Relaxed structures from a DFT study of the reaction GeH3C4H9(g) → GeH2C4H9* + H* (dissociative adsorption) at the two atoms of one dimer (bare Si and bare Si) on clean Si(001)-2×1

They can include metastable forms and reference structures, such as a clean host or a free molecule. Learned potentials proposed many of the starting structures, and made any amorphous part.

A slab (C4GeH44Si112), relaxed in r2SCAN+rVV10 with the first 64 atoms held:
161
Lattice="15.3748 0 0 0 15.3748 0 0 0 27.5" pbc="T T F"
H 1.922 0.789 6
H 5.766 0.789 6
H 9.609 0.789 6
H 13.453 0.789 6
H 1.922 3.055 6
H 5.766 3.055 6
H 9.609 3.055 6
H 13.453 3.055 6
H 1.922 4.633 6
H 5.766 4.633 6
H 9.609 4.633 6
H 13.453 4.633 6
H 1.922 6.899 6
H 5.766 6.899 6
H 9.609 6.899 6
H 13.453 6.899 6
H 1.922 8.476 6
H 5.766 8.476 6
H 9.609 8.476 6
H 13.453 8.476 6
H 1.922 10.742 6
H 5.766 10.742 6
H 9.609 10.742 6
H 13.453 10.742 6
H 1.922 12.32 6
H 5.766 12.32 6
H 9.609 12.32 6
H 13.453 12.32 6
H 1.922 14.586 6
H 5.766 14.586 6
H 9.609 14.586 6
H 13.453 14.586 6
Si 1.922 1.922 6.968
Si 5.766 1.922 6.968
Si 9.609 1.922 6.968
Si 13.453 1.922 6.968
Si 1.922 5.766 6.968
Si 5.766 5.766 6.968
Si 9.609 5.766 6.968
Si 13.453 5.766 6.968
Si 1.922 9.609 6.968
Si 5.766 9.609 6.968
Si 9.609 9.609 6.968
Si 13.453 9.609 6.968
Si 1.922 13.453 6.968
Si 5.766 13.453 6.968
Si 9.609 13.453 6.968
Si 13.453 13.453 6.968
Si 0 1.922 8.327
Si 3.844 1.922 8.327
Si 7.687 1.922 8.327
Si 11.531 1.922 8.327
Si 0 5.766 8.327
Si 3.844 5.766 8.327
Si 7.687 5.766 8.327
Si 11.531 5.766 8.327
Si 0 9.609 8.327
Si 3.844 9.609 8.327
Si 7.687 9.609 8.327
Si 11.531 9.609 8.327
Si 0 13.453 8.327
Si 3.844 13.453 8.327
Si 7.687 13.453 8.327
Si 11.531 13.453 8.327
Si 3.86 0.001 9.686
Si 7.624 0.001 9.683
Si 11.547 0 9.684
Si 15.309 0 9.681
Si 3.913 3.843 9.682
Si 7.674 3.843 9.687
Si 11.591 3.844 9.684
Si 15.358 3.843 9.685
Si 3.861 7.687 9.684
Si 7.623 7.687 9.68
Si 11.545 7.687 9.684
Si 15.311 7.687 9.681
Si 3.909 11.531 9.682
Si 7.67 11.533 9.685
Si 11.59 11.53 9.684
Si 15.357 11.531 9.685
Si 1.889 -0.001 10.94
Si 9.579 0.004 10.941
Si 1.956 3.839 10.936
Si 1.891 7.687 10.938
Si 9.576 7.686 10.938
Si 1.954 11.531 10.938
Si 9.635 11.531 10.946
Si 9.64 3.85 10.951
Si 5.737 0.002 11.143
Si 13.423 0 11.14
Si 5.799 3.844 11.144
Si 13.479 3.844 11.141
Si 5.737 7.686 11.141
Si 13.424 7.686 11.138
Si 5.795 11.531 11.143
Si 13.479 11.529 11.14
Si 1.922 1.92 12.268
Si 9.611 1.923 12.271
Si 1.931 5.761 12.259
Si 9.613 5.772 12.275
Si 1.927 9.609 12.267
Si 9.604 9.607 12.262
Si 1.92 13.451 12.267
Si 9.605 13.458 12.266
Si 13.452 1.921 12.55
Si 13.445 5.766 12.547
Si 5.774 9.608 12.548
Si 13.448 9.606 12.548
Si 13.452 13.452 12.545
Si 5.771 1.922 12.555
Si 5.782 5.765 12.551
Si 5.764 13.456 12.55
Si 0.103 1.802 13.805
Si 7.801 1.822 13.81
Si 3.738 2.026 13.805
Si 11.429 2.039 13.808
Si 3.748 5.652 13.794
Si 11.414 5.685 13.794
Si 0.107 5.852 13.781
Si 7.804 5.893 13.817
Si 0.104 9.494 13.796
Si 7.798 9.479 13.806
Si 3.745 9.722 13.8
Si 11.406 9.699 13.773
Si 3.735 13.347 13.803
Si 11.425 13.356 13.796
Si 0.102 13.55 13.801
Si 7.792 13.567 13.802
Si 2.842 -0.001 14.535
Si 10.548 0.009 14.539
Si 0.992 3.829 14.531
Si 8.684 3.86 14.531
Si 2.875 7.685 14.523
Si 0.985 11.521 14.539
Si 8.656 11.522 14.507
Si 10.624 7.696 14.726
Si 10.908 3.864 15.248
Si 0.65 7.665 15.221
Si 10.873 11.524 15.205
Si 8.326 0.003 15.261
Si 3.215 3.844 15.26
Si 8.291 7.692 15.323
Si 3.212 11.531 15.264
Si 0.618 15.363 15.268
H 11.332 7.792 16.303
H 14 9.901 16.513
H 13.482 6.923 17.074
H 13.101 12.11 17.186
H 14.866 12.085 17.351
Ge 12.289 7.703 17.609
C 13.933 10.138 17.586
C 13.933 11.658 17.731
H 11.762 10.127 17.787
H 0.698 9.918 17.863
C 12.625 9.55 18.131
H 15.173 8.449 18.213
C 15.143 9.538 18.292
H 11.419 6.89 18.557
H 13.846 11.944 18.783
H 12.618 9.579 19.226
H 15.129 9.806 19.353

A slab (C4GeH44Si112), relaxed in r2SCAN+rVV10 with the first 64 atoms held:
161
Lattice="15.3748 0 0 0 15.3748 0 0 0 27.5" pbc="T T F"
H 1.922 0.789 6
H 5.766 0.789 6
H 9.609 0.789 6
H 13.453 0.789 6
H 1.922 3.055 6
H 5.766 3.055 6
H 9.609 3.055 6
H 13.453 3.055 6
H 1.922 4.633 6
H 5.766 4.633 6
H 9.609 4.633 6
H 13.453 4.633 6
H 1.922 6.899 6
H 5.766 6.899 6
H 9.609 6.899 6
H 13.453 6.899 6
H 1.922 8.476 6
H 5.766 8.476 6
H 9.609 8.476 6
H 13.453 8.476 6
H 1.922 10.742 6
H 5.766 10.742 6
H 9.609 10.742 6
H 13.453 10.742 6
H 1.922 12.32 6
H 5.766 12.32 6
H 9.609 12.32 6
H 13.453 12.32 6
H 1.922 14.586 6
H 5.766 14.586 6
H 9.609 14.586 6
H 13.453 14.586 6
Si 1.922 1.922 6.968
Si 5.766 1.922 6.968
Si 9.609 1.922 6.968
Si 13.453 1.922 6.968
Si 1.922 5.766 6.968
Si 5.766 5.766 6.968
Si 9.609 5.766 6.968
Si 13.453 5.766 6.968
Si 1.922 9.609 6.968
Si 5.766 9.609 6.968
Si 9.609 9.609 6.968
Si 13.453 9.609 6.968
Si 1.922 13.453 6.968
Si 5.766 13.453 6.968
Si 9.609 13.453 6.968
Si 13.453 13.453 6.968
Si 0 1.922 8.327
Si 3.844 1.922 8.327
Si 7.687 1.922 8.327
Si 11.531 1.922 8.327
Si 0 5.766 8.327
Si 3.844 5.766 8.327
Si 7.687 5.766 8.327
Si 11.531 5.766 8.327
Si 0 9.609 8.327
Si 3.844 9.609 8.327
Si 7.687 9.609 8.327
Si 11.531 9.609 8.327
Si 0 13.453 8.327
Si 3.844 13.453 8.327
Si 7.687 13.453 8.327
Si 11.531 13.453 8.327
Si 3.86 0 9.686
Si 7.624 -0.001 9.682
Si 11.548 0 9.684
Si 15.311 0 9.682
Si 3.909 3.844 9.683
Si 7.669 3.842 9.683
Si 11.59 3.844 9.684
Si 15.358 3.844 9.685
Si 3.861 7.687 9.685
Si 7.622 7.688 9.679
Si 11.545 7.687 9.684
Si 15.31 7.687 9.681
Si 3.912 11.531 9.683
Si 7.674 11.532 9.687
Si 11.591 11.531 9.684
Si 15.358 11.531 9.686
Si 1.889 0.002 10.942
Si 1.954 3.846 10.941
Si 9.633 3.843 10.943
Si 1.89 7.687 10.938
Si 9.575 7.688 10.937
Si 1.956 11.534 10.939
Si 9.639 11.526 10.949
Si 9.58 15.371 10.94
Si 13.425 0 11.141
Si 5.796 3.846 11.143
Si 13.48 3.844 11.139
Si 5.738 7.688 11.141
Si 13.425 7.688 11.138
Si 5.798 11.528 11.145
Si 13.48 11.533 11.141
Si 5.738 15.373 11.141
Si 1.923 1.925 12.269
Si 9.607 1.917 12.264
Si 1.923 5.767 12.27
Si 9.601 5.765 12.257
Si 1.928 9.61 12.262
Si 9.612 9.604 12.272
Si 1.924 13.455 12.27
Si 9.612 13.453 12.27
Si 5.767 1.92 12.548
Si 13.454 1.922 12.549
Si 13.448 5.766 12.544
Si 13.447 9.609 12.547
Si 5.777 5.77 12.551
Si 5.782 9.606 12.555
Si 5.772 13.452 12.551
Si 13.452 13.454 12.551
Si 0.106 1.823 13.804
Si 7.794 1.81 13.8
Si 3.74 2.033 13.803
Si 11.425 2.02 13.797
Si 3.745 5.657 13.802
Si 11.403 5.673 13.76
Si 0.1 5.876 13.8
Si 7.801 5.897 13.811
Si 0.106 9.516 13.787
Si 7.807 9.48 13.819
Si 3.746 9.717 13.797
Si 11.413 9.697 13.787
Si 3.742 13.348 13.804
Si 11.428 13.342 13.809
Si 0.105 13.567 13.805
Si 7.8 13.553 13.807
Si 2.858 0.003 14.539
Si 0.99 3.853 14.544
Si 8.663 3.853 14.51
Si 2.866 7.687 14.534
Si 0.994 11.539 14.532
Si 8.683 11.516 14.529
Si 10.539 15.369 14.541
Si 10.642 7.678 14.721
Si 10.884 3.855 15.208
Si 0.634 7.702 15.238
Si 10.906 11.514 15.245
Si 0.632 0.007 15.262
Si 3.221 3.846 15.268
Si 8.311 7.684 15.325
Si 3.217 11.53 15.257
Si 8.315 15.372 15.262
H 11.567 7.654 16.181
H 13.347 5.004 16.638
H 0.335 5.5 17.267
H 15.318 3.787 17.534
H 14.02 7.252 17.638
C 13.609 5.114 17.701
H 10.374 6.258 17.849
Ge 11.534 7.232 17.756
C 15.098 4.81 17.853
C 13.325 6.559 18.123
H 13.001 3.094 18.194
H 11.709 4.271 18.374
H 11.214 8.571 18.405
C 12.782 4.117 18.504
H 0.033 4.898 18.899
H 13.465 6.673 19.205
H 13.018 4.203 19.569

A slab (C4GeH44Si112), relaxed in r2SCAN+rVV10 with the first 64 atoms held:
161
Lattice="15.3748 0 0 0 15.3748 0 0 0 27.5" pbc="T T F"
H 1.922 0.789 6
H 5.766 0.789 6
H 9.609 0.789 6
H 13.453 0.789 6
H 1.922 3.055 6
H 5.766 3.055 6
H 9.609 3.055 6
H 13.453 3.055 6
H 1.922 4.633 6
H 5.766 4.633 6
H 9.609 4.633 6
H 13.453 4.633 6
H 1.922 6.899 6
H 5.766 6.899 6
H 9.609 6.899 6
H 13.453 6.899 6
H 1.922 8.476 6
H 5.766 8.476 6
H 9.609 8.476 6
H 13.453 8.476 6
H 1.922 10.742 6
H 5.766 10.742 6
H 9.609 10.742 6
H 13.453 10.742 6
H 1.922 12.32 6
H 5.766 12.32 6
H 9.609 12.32 6
H 13.453 12.32 6
H 1.922 14.586 6
H 5.766 14.586 6
H 9.609 14.586 6
H 13.453 14.586 6
Si 1.922 1.922 6.968
Si 5.766 1.922 6.968
Si 9.609 1.922 6.968
Si 13.453 1.922 6.968
Si 1.922 5.766 6.968
Si 5.766 5.766 6.968
Si 9.609 5.766 6.968
Si 13.453 5.766 6.968
Si 1.922 9.609 6.968
Si 5.766 9.609 6.968
Si 9.609 9.609 6.968
Si 13.453 9.609 6.968
Si 1.922 13.453 6.968
Si 5.766 13.453 6.968
Si 9.609 13.453 6.968
Si 13.453 13.453 6.968
Si 0 1.922 8.327
Si 3.844 1.922 8.327
Si 7.687 1.922 8.327
Si 11.531 1.922 8.327
Si 0 5.766 8.327
Si 3.844 5.766 8.327
Si 7.687 5.766 8.327
Si 11.531 5.766 8.327
Si 0 9.609 8.327
Si 3.844 9.609 8.327
Si 7.687 9.609 8.327
Si 11.531 9.609 8.327
Si 0 13.453 8.327
Si 3.844 13.453 8.327
Si 7.687 13.453 8.327
Si 11.531 13.453 8.327
Si 3.861 -0.001 9.686
Si 7.625 -0.001 9.682
Si 11.547 -0.001 9.683
Si 15.31 -0.001 9.68
Si 3.91 3.843 9.682
Si 7.676 3.843 9.686
Si 11.592 3.845 9.685
Si 15.357 3.845 9.687
Si 3.861 7.687 9.685
Si 7.624 7.686 9.679
Si 11.546 7.687 9.684
Si 15.31 7.687 9.682
Si 3.909 11.532 9.682
Si 7.67 11.534 9.682
Si 11.591 11.53 9.684
Si 15.356 11.53 9.686
Si 1.889 -0.001 10.938
Si 1.954 3.844 10.94
Si 1.89 7.686 10.938
Si 9.576 7.687 10.937
Si 1.953 11.531 10.939
Si 9.634 11.534 10.942
Si 9.58 15.373 10.94
Si 9.64 3.851 10.951
Si 5.798 3.841 11.14
Si 13.479 3.848 11.145
Si 5.739 7.687 11.139
Si 13.425 7.686 11.141
Si 5.796 11.534 11.139
Si 13.478 11.527 11.143
Si 5.739 15.373 11.143
Si 13.424 15.372 11.138
Si 1.923 1.922 12.265
Si 9.608 1.919 12.263
Si 1.927 5.766 12.27
Si 9.615 5.773 12.276
Si 1.926 9.608 12.264
Si 9.603 9.612 12.254
Si 1.923 13.453 12.267
Si 9.611 13.454 12.272
Si 13.455 1.921 12.543
Si 5.783 5.762 12.544
Si 5.78 9.612 12.543
Si 13.451 13.449 12.547
Si 5.77 1.918 12.552
Si 13.448 5.771 12.558
Si 13.444 9.603 12.552
Si 5.771 13.453 12.554
Si 0.105 1.815 13.798
Si 7.8 1.813 13.804
Si 3.738 2.022 13.802
Si 11.428 2.015 13.789
Si 3.756 5.65 13.793
Si 11.41 5.686 13.803
Si 0.108 5.875 13.804
Si 7.801 5.892 13.811
Si 0.107 9.505 13.796
Si 7.801 9.486 13.802
Si 3.752 9.724 13.79
Si 11.393 9.69 13.768
Si 3.738 13.349 13.805
Si 11.43 13.333 13.808
Si 0.102 13.562 13.799
Si 7.8 13.555 13.811
Si 2.841 -0.002 14.539
Si 0.989 3.844 14.535
Si 8.672 3.853 14.52
Si 2.895 7.686 14.517
Si 0.99 11.534 14.531
Si 8.682 11.516 14.526
Si 10.552 15.363 14.537
Si 10.604 7.695 14.74
Si 10.894 3.838 15.217
Si 0.678 7.694 15.239
Si 10.906 11.501 15.24
Si 0.615 0.001 15.262
Si 8.331 -0.001 15.261
Si 3.216 3.841 15.253
Si 8.266 7.691 15.32
Si 3.213 11.53 15.256
H 13.367 8.847 16.154
H 11.154 7.748 16.375
H 13.015 5.595 16.699
Ge 12.574 8.008 17.143
C 13.276 6.243 17.543
H 14.365 6.347 17.541
H 10.887 4.924 18.07
H 13.079 3.59 18.258
H 12.104 8.821 18.344
H 10.765 6.525 18.809
C 11.247 5.547 18.893
C 12.769 5.643 18.857
H 14.489 4.32 19.04
C 13.399 4.266 19.056
H 13.097 6.293 19.679
H 10.909 5.097 19.828
H 13.095 3.829 20.009
